Relaxed surfaces of YHfPd6 (R-3m)

Miller indices refer to the conventional cell with roughly a = 5.7 Å, c = 28.0 Å. A slab's termination, or an adsorbate's site, needn't be the most stable one. Unless it was free, the lattice is the bulk crystal's, which may come from another functional.

A (0001) slab (2 Hf, 12 Pd and 2 Y atoms), relaxed in r2SCAN:
16
Lattice="5.7086 0 0 -2.8543 4.9438 0 0 0 22.2923" pbc="T T F"
Y 0 0 7.592
Pd -1.413 2.48 7.77
Pd 1.413 2.48 7.77
Pd 0 4.928 7.77
Pd 1.435 0.829 10.034
Pd 4.273 0.829 10.034
Hf 0 3.296 9.951
Pd 2.854 3.287 10.034
Hf 2.854 1.648 12.341
Pd 0 1.657 12.259
Pd -1.419 4.115 12.259
Pd 1.419 4.115 12.259
Pd 2.854 0.016 14.522
Pd 1.441 2.464 14.522
Pd 4.268 2.464 14.522
Y 0 0 14.701

A (0001) slab with O added as an adsorbate (2 Hf, 1 O, 12 Pd and 2 Y atoms), relaxed in r2SCAN with the first 8 atoms held:
17
Lattice="5.7086 0 0 -2.8543 4.9438 0 0 0 22.2923" pbc="T T F"
Y 0 0 6.342
Pd -1.413 2.48 6.52
Pd 1.413 2.48 6.52
Pd 0 4.928 6.52
Hf 0 3.296 8.701
Pd 1.435 0.829 8.784
Pd 4.273 0.829 8.784
Pd 2.854 3.287 8.784
Pd 0.018 1.661 10.985
Pd -1.407 4.129 10.985
Hf 2.869 1.656 11.053
Pd 1.434 4.124 11.062
Pd -1.415 2.479 13.187
Pd 2.843 0.019 13.256
Pd 1.438 2.453 13.256
Y 2.783 4.903 13.733
O 1.512 0.873 14.671

A (0001) slab with O added as an adsorbate (2 Hf, 1 O, 12 Pd and 2 Y atoms), relaxed in r2SCAN with the first 8 atoms held:
17
Lattice="5.7086 0 0 -2.8543 4.9438 0 0 0 22.2923" pbc="T T F"
Y 0 0 6.342
Pd -1.413 2.48 6.52
Pd 1.413 2.48 6.52
Pd 0 4.928 6.52
Hf 0 3.296 8.701
Pd 1.435 0.829 8.784
Pd 4.273 0.829 8.784
Pd 2.854 3.287 8.784
Pd 0.007 1.629 11.017
Pd -1.44 4.136 11.017
Pd 1.401 4.105 11.003
Hf 2.851 1.646 11.051
Pd 4.238 2.447 13.197
Pd 2.776 0.007 13.276
Pd 1.394 2.401 13.276
Y 0.001 0 13.68
O 1.249 4.017 14.593
